Relaxed surfaces of YZr4N6 (C2/m)

Miller indices refer to the conventional cell with roughly a = 5.6 Å, b = 9.8 Å, c = 5.6 Å, beta = 109.5°. A slab's termination, or an adsorbate's site, needn't be the most stable one. Unless it was free, the lattice is the bulk crystal's, which may come from another functional.

A (131) slab (30 N, 5 Y and 20 Zr atoms), relaxed in r2SCAN+rVV10:
55
Lattice="7.2816 0 0 2.851 8.7195 0 0 0 24.8578" pbc="T T F"
N 6.306 7.523 7.547
Y 4.06 8.317 7.734
N 5.051 3.144 7.794
N 6.179 0.318 7.872
Zr 4.091 1.162 7.913
N 1.935 1.703 7.943
Zr 7.112 2.656 7.857
Zr 5.408 5.406 7.929
Zr 8.272 6.845 7.927
N 7.518 4.779 7.959
N 3.381 6.201 7.951
N 7.062 2.528 9.916
N 4.06 1.125 10.003
N 5.439 5.416 10.041
N 8.474 6.84 10.015
Zr 6.221 0.341 10.123
Zr 1.872 1.803 10.113
Zr 3.326 6.153 10.071
Y 4.795 3.263 10.202
Zr 7.688 4.717 10.175
N 3.859 8.4 10.157
N 2.479 4.003 10.332
N 1.975 1.732 12.338
N 3.331 6.172 12.303
N 6.227 0.345 12.397
Zr 4.056 1.052 12.382
Y 8.345 6.902 12.429
Zr 3.979 8.338 12.363
N 4.583 3.351 12.52
Zr 2.502 4.031 12.476
N 7.613 4.739 12.461
Zr 5.43 5.465 12.495
N 6.078 7.632 12.555
N 4.08 1.081 14.526
Zr 6.152 0.367 14.683
Y 1.763 1.821 14.656
Zr 4.686 3.281 14.745
Zr 7.618 4.743 14.735
N 5.55 5.403 14.701
N 8.217 6.963 14.843
Zr 6.083 7.65 14.787
N 3.971 8.387 14.816
N 6.778 2.555 14.941
N 2.498 3.959 14.855
N 6.322 0.305 16.899
N 4.623 3.381 16.915
Zr 2.467 3.922 16.945
Zr 8.419 6.958 16.931
N 6.028 7.602 16.907
Zr 4.001 8.398 16.929
Zr 6.728 2.427 17.001
N 7.661 4.766 16.986
N 1.507 1.94 17.063
Y 5.349 5.486 17.123
N 3.104 6.28 17.311

A (10-1) slab (30 N, 5 Y and 20 Zr atoms), relaxed in r2SCAN+rVV10:
55
Lattice="6.4694 0 0 0 9.8712 0 0 0 24.5432" pbc="T T F"
N 1.595 0 7.53
Y 3.247 4.936 7.495
N 4.891 0 7.703
Zr 0.035 1.675 7.825
N 1.702 3.048 7.805
N 4.766 3.043 7.769
N 1.702 6.823 7.805
N 4.766 6.829 7.769
Zr 0.035 8.196 7.825
Zr 3.202 1.577 7.885
Zr 3.202 8.294 7.885
N 3.239 4.936 9.743
N 6.447 1.796 9.919
Zr 4.867 3.379 9.936
Zr 4.867 6.492 9.936
N 6.447 8.075 9.919
Y 4.894 0 10.019
N 3.298 1.782 9.991
Zr 1.64 3.338 9.974
N 0.029 4.936 10.017
Zr 1.64 6.533 9.974
N 3.298 8.089 9.991
N 1.645 0 12.279
N 4.882 0 12.264
Zr 0.029 1.598 12.272
Zr 3.264 1.676 12.272
N 1.601 3.111 12.263
N 4.926 3.111 12.28
Y 0.029 4.936 12.272
N 1.601 6.76 12.263
N 4.926 6.76 12.28
Zr 3.264 8.195 12.272
Zr 0.029 8.273 12.272
Y 1.633 0 14.525
N 0.029 4.936 14.526
N 0.08 1.796 14.624
N 3.229 1.782 14.552
Zr 4.887 3.338 14.569
Zr 1.66 3.379 14.607
Zr 1.66 6.492 14.607
Zr 4.887 6.533 14.569
N 0.08 8.075 14.624
N 3.229 8.089 14.552
N 3.288 4.936 14.8
Zr 3.325 1.577 16.658
Zr 0.023 1.675 16.718
N 4.825 3.048 16.738
N 4.825 6.823 16.738
Zr 0.023 8.196 16.718
Zr 3.325 8.294 16.658
N 1.636 0 16.841
N 1.761 3.043 16.774
N 1.761 6.829 16.774
N 4.932 0 17.013
Y 3.28 4.936 17.048

A (11-1) slab (36 N, 6 Y and 24 Zr atoms), relaxed in r2SCAN+rVV10:
66
Lattice="5.6817 0 0 -1.9658 12.3937 0 0 0 27.779" pbc="T T F"
Y 3.703 10.741 7.559
N 4.883 0.106 8.519
N 2.114 9.642 8.541
N 0.201 3.306 8.637
N 1.108 6.465 8.562
Zr -0.448 5.168 9.125
Zr 0.505 8.304 9.142
Zr 4.299 2.143 9.174
N -0.745 10.372 9.358
Zr 1.268 11.432 9.36
N 3.244 4.108 9.613
N 4.212 7.256 9.73
N 2.325 1.022 9.776
Zr 2.375 6.027 10.172
Zr 1.434 3.013 10.298
Zr 3.264 9.174 10.434
Zr -1.504 12.292 10.463
N 5.241 1.776 11.02
N 0.599 4.978 10.999
N 1.45 8.009 10.981
N 2.374 11.177 11.112
Y -0.607 6.889 11.815
Y 3.218 0.814 11.89
N 3.989 8.913 12.515
N 2.1 2.742 12.586
N 3.078 5.923 12.61
N -0.746 12.128 12.556
Zr 1.367 4.702 13.151
Zr 2.199 7.811 13.188
Zr 3.191 10.914 13.203
Zr 0.342 1.639 13.257
N 0.349 6.688 13.839
N 4.184 0.492 13.901
N -0.558 3.596 13.94
N 1.289 9.792 13.878
Zr -0.551 8.645 14.522
Zr 3.274 2.473 14.591
Zr 4.106 5.581 14.628
Zr 0.316 11.763 14.576
N 2.395 4.36 15.169
N 3.373 7.541 15.193
N -1.429 10.549 15.223
N 1.484 1.371 15.264
Y 2.255 9.47 15.889
Y 0.398 3.395 15.964
N 1.133 11.5 16.667
N 4.023 2.274 16.798
N -0.808 5.306 16.78
N 0.232 8.507 16.759
Zr 2.209 1.109 17.345
Zr -0.67 10.386 17.316
Zr 4.039 7.271 17.481
Zr 3.098 4.257 17.607
N 1.261 3.028 18.049
N 3.148 9.262 18.003
N 2.229 6.176 18.166
Zr 2.239 11.246 18.419
N -1.43 12.306 18.421
Zr 4.968 1.979 18.637
Zr 1.174 8.141 18.605
Zr 0.24 5.116 18.654
N -0.41 6.978 19.142
N 3.359 0.642 19.238
N 4.365 3.819 19.217
N 0.59 10.177 19.26
Y -0.196 11.936 20.22

A (010) slab (36 N, 6 Y and 24 Zr atoms), relaxed in r2SCAN+rVV10:
66
Lattice="5.6293 0 0 1.8717 10.5426 0 0 0 30.1067" pbc="T T F"
Y 4.69 2.636 7.672
N 0.804 1.315 7.897
N 2.947 3.956 7.897
Zr 1.875 2.636 9.111
Zr 0.206 0.099 9.38
N 3.85 1.354 9.419
N 5.53 3.917 9.419
Zr 3.544 5.172 9.38
Zr 5.626 7.907 9.373
N 1.815 6.607 9.528
N 3.807 9.207 9.528
N 4.74 6.685 10.699
N 6.512 9.129 10.699
N 1.022 1.34 10.79
N 2.729 3.932 10.79
Zr 2.811 7.907 10.939
Zr 2.882 0.012 10.966
Zr 4.69 2.636 11.019
Zr 6.497 5.259 10.966
N 3.741 1.329 12.563
Y 1.875 2.636 12.612
N 5.639 3.943 12.563
N 1.838 6.6 12.567
N 3.785 9.214 12.567
Y 5.626 7.907 12.653
Zr 4.69 2.636 14.176
Zr 2.811 7.907 14.161
Zr 2.807 0.002 14.268
Zr 0.944 5.269 14.268
N 0.984 1.349 14.403
N 2.766 3.922 14.403
N 4.726 6.621 14.39
N 6.526 9.192 14.39
N 3.79 1.35 15.716
N 5.59 3.921 15.716
N 1.92 6.62 15.704
N 3.702 9.194 15.704
Zr 3.743 5.273 15.839
Zr 1.88 10.541 15.839
Zr 1.875 2.636 15.946
Zr 5.626 7.907 15.931
N 0.902 1.329 17.54
Y 4.69 2.636 17.454
N 2.849 3.943 17.54
N 4.676 6.6 17.544
Y 2.811 7.907 17.495
N 6.575 9.214 17.544
Zr 3.818 5.283 19.141
Zr 5.626 7.907 19.087
Zr 7.433 10.531 19.141
Zr 1.875 2.636 19.168
N 1.958 6.611 19.316
N 3.665 9.203 19.316
N 3.804 1.414 19.408
N 5.576 3.857 19.408
N 0.879 1.336 20.578
N 2.871 3.935 20.578
Zr 4.69 2.636 20.734
Zr 1.142 5.37 20.727
N 4.786 6.626 20.687
N 6.465 9.188 20.687
Zr 4.48 10.443 20.727
Zr 2.811 7.907 20.996
N 1.74 6.586 22.209
N 3.882 9.227 22.209
Y 5.626 7.907 22.435

A (041) slab (30 N, 5 Y and 20 Zr atoms), relaxed in r2SCAN+rVV10:
55
Lattice="5.6293 0 0 -0.9429 11.6407 0 0 0 26.4924" pbc="T T F"
N 1.47 9.231 7.73
Zr -0.149 10.547 8.097
N 3.674 3.091 8.445
Y 1.91 4.309 8.746
Zr 0.577 7.617 8.666
N 3.691 11.634 8.783
N 4.638 8.904 8.954
Zr 3.007 1.375 9.304
N 0.199 5.616 9.352
Zr 2.726 9.831 9.378
N 1.03 2.524 9.802
N 0.809 11.158 9.777
Zr 4.698 3.849 10.094
N 1.703 8.034 10.377
Zr 0.049 0.706 10.683
N 2.804 4.867 10.847
N 3.86 1.954 11.07
Y 0 9.337 11.16
Zr 0.966 6.11 11.407
N 3.7 10.389 11.551
Zr 1.854 3.059 11.849
N -0.032 4.304 12.127
N 4.748 7.349 12.118
Zr 2.837 8.621 12.453
N 0.907 1.156 12.688
Zr 3.772 5.427 12.799
Y 4.69 2.387 13.246
N 1.931 6.765 13.235
N 0.876 9.65 13.258
Zr 4.664 10.988 13.694
N 2.844 3.618 13.804
Zr -0.029 7.794 14.04
N 3.782 0.47 14.366
N 3.689 9.065 14.374
Zr 1.897 1.716 14.643
N 4.737 6.026 14.941
Zr 1.842 10.305 15.085
Y 2.808 7.078 15.332
N -0.109 2.82 15.423
N 0.004 11.547 15.645
Zr 3.702 4.068 15.81
N 1.105 8.381 16.115
Zr 4.682 0.925 16.399
N 2.721 2.25 16.691
N 1.998 5.257 16.715
Zr 0.082 6.584 17.114
N 2.609 10.799 17.14
Zr 0.743 3.399 17.188
N 3.799 7.511 17.538
Y 1.841 0.465 17.746
N 4.746 4.781 17.71
Zr 2.23 8.798 17.826
N 0.077 1.683 18.047
Zr 2.957 5.868 18.395
N 1.338 7.183 18.762

A (021) slab (18 N, 3 Y and 12 Zr atoms), relaxed in r2SCAN+rVV10:
33
Lattice="5.6293 0 0 0.9359 7.2213 0 0 0 25.2913" pbc="T T F"
N 4.487 1.079 7.824
Zr 4.506 6.511 8.134
N 3.764 4.37 8.278
Zr 2.975 2.275 8.553
N 1.863 0.221 8.653
Y 1.901 5.25 9.111
N 1.035 3.099 9.46
Zr 5.735 1.125 9.551
N 5.63 6.237 9.893
Zr 4.697 4.225 10.252
N 3.813 2.247 10.432
N 2.776 5.007 11.218
Zr 1.836 3.023 11.539
N 0.908 0.955 11.746
Zr 0.947 6.106 12.083
N 5.604 4.084 12.235
Y 4.69 1.924 12.646
N 4.712 6.985 13.056
Zr 3.739 4.964 13.208
N 2.843 2.893 13.545
Zr 1.914 0.825 13.753
N 1.91 6.062 14.073
N 5.567 1.601 14.86
Zr 5.619 6.844 15.04
N 4.686 4.832 15.398
Zr 3.645 2.723 15.74
N 2.715 0.749 15.832
Y 2.785 5.82 16.18
N 1.887 3.626 16.639
Zr 0.776 1.572 16.738
N 0.922 6.699 17.013
Zr 5.81 4.558 17.157
N 4.893 2.769 17.468

A (111) slab (24 N, 4 Y and 16 Zr atoms), relaxed in r2SCAN+rVV10:
44
Lattice="5.6817 0 0 1.9623 8.386 0 0 0 26.607" pbc="T T F"
N 2.395 1.08 7.72
N 6.479 5.097 7.715
Zr 1.866 3.17 7.835
Zr 5.57 7.813 7.762
N 3.394 4.042 8.808
Y 2.515 6.144 8.794
N 7.215 8.198 8.83
Zr 5.361 4.761 9.439
N 4.577 7.06 9.362
Zr 1.456 0.694 9.642
N 0.79 2.806 9.577
N 1.317 5.601 10.707
Zr 2.552 3.613 10.826
Zr 6.233 7.781 10.802
N 3.225 1.401 10.876
N 0.46 0.216 11.72
Y 5.247 2.307 11.789
N 4.34 4.378 11.764
N 1.556 3.204 12.677
Zr 6.178 5.228 12.705
Zr 2.308 0.997 12.779
N 5.406 7.366 12.772
N 4.096 1.8 13.835
Zr 7.194 8.169 13.828
Zr 3.324 3.937 13.902
N 2.264 5.961 13.93
N 5.162 4.787 14.843
Y 4.256 6.859 14.818
N 1.398 0.564 14.887
N 6.277 7.764 15.731
Zr 3.269 1.385 15.805
Zr 6.95 5.552 15.781
N 2.504 3.564 15.9
Zr 0.402 0.085 16.965
N 3.03 6.359 17.03
N 4.925 2.105 17.245
Zr 4.141 4.404 17.168
N 2.287 0.967 17.777
Y 1.305 3.022 17.813
N 6.108 5.124 17.799
Zr 3.932 1.352 18.845
Zr 1.954 5.995 18.772
N 3.023 4.069 18.892
N 7.107 8.085 18.887

A (11-1) slab (18 N, 3 Y and 12 Zr atoms), relaxed in r2SCAN+rVV10 with the first 11 atoms held:
33
Lattice="5.6817 0 0 1.858 6.1968 0 0 0 27.0271" pbc="T T F"
Y 3.254 0.758 11.81
N 2.109 2.732 12.562
N 3.085 5.932 12.596
Zr 6.027 1.63 13.221
Zr 7.021 4.709 13.189
N 4.167 0.489 13.858
N 5.13 3.598 13.921
Zr 3.27 2.457 14.558
Zr 4.134 5.575 14.59
N 1.506 1.355 15.217
N 2.388 4.352 15.183
Y 1.884 4.487 7.504
N 4.97 0.095 8.478
N 5.99 3.371 8.505
Zr 4.337 2.067 9.086
N 3.142 4.113 9.328
Zr 5.115 5.195 9.29
N 2.379 1.014 9.715
Zr 1.432 2.962 10.38
Zr 2.365 6.066 10.376
N 5.25 1.791 10.95
N 6.229 4.964 11.068
Y 6.073 3.359 15.967
N 4.041 2.297 16.692
N 4.882 5.295 16.703
Zr 2.172 1.042 17.464
Zr 3.128 4.214 17.578
N 1.293 3.035 17.989
N 2.274 6.131 18.13
Zr 4.991 1.9 18.563
Zr 5.944 5.069 18.641
N 3.409 0.72 19.076
N 4.402 3.807 19.146
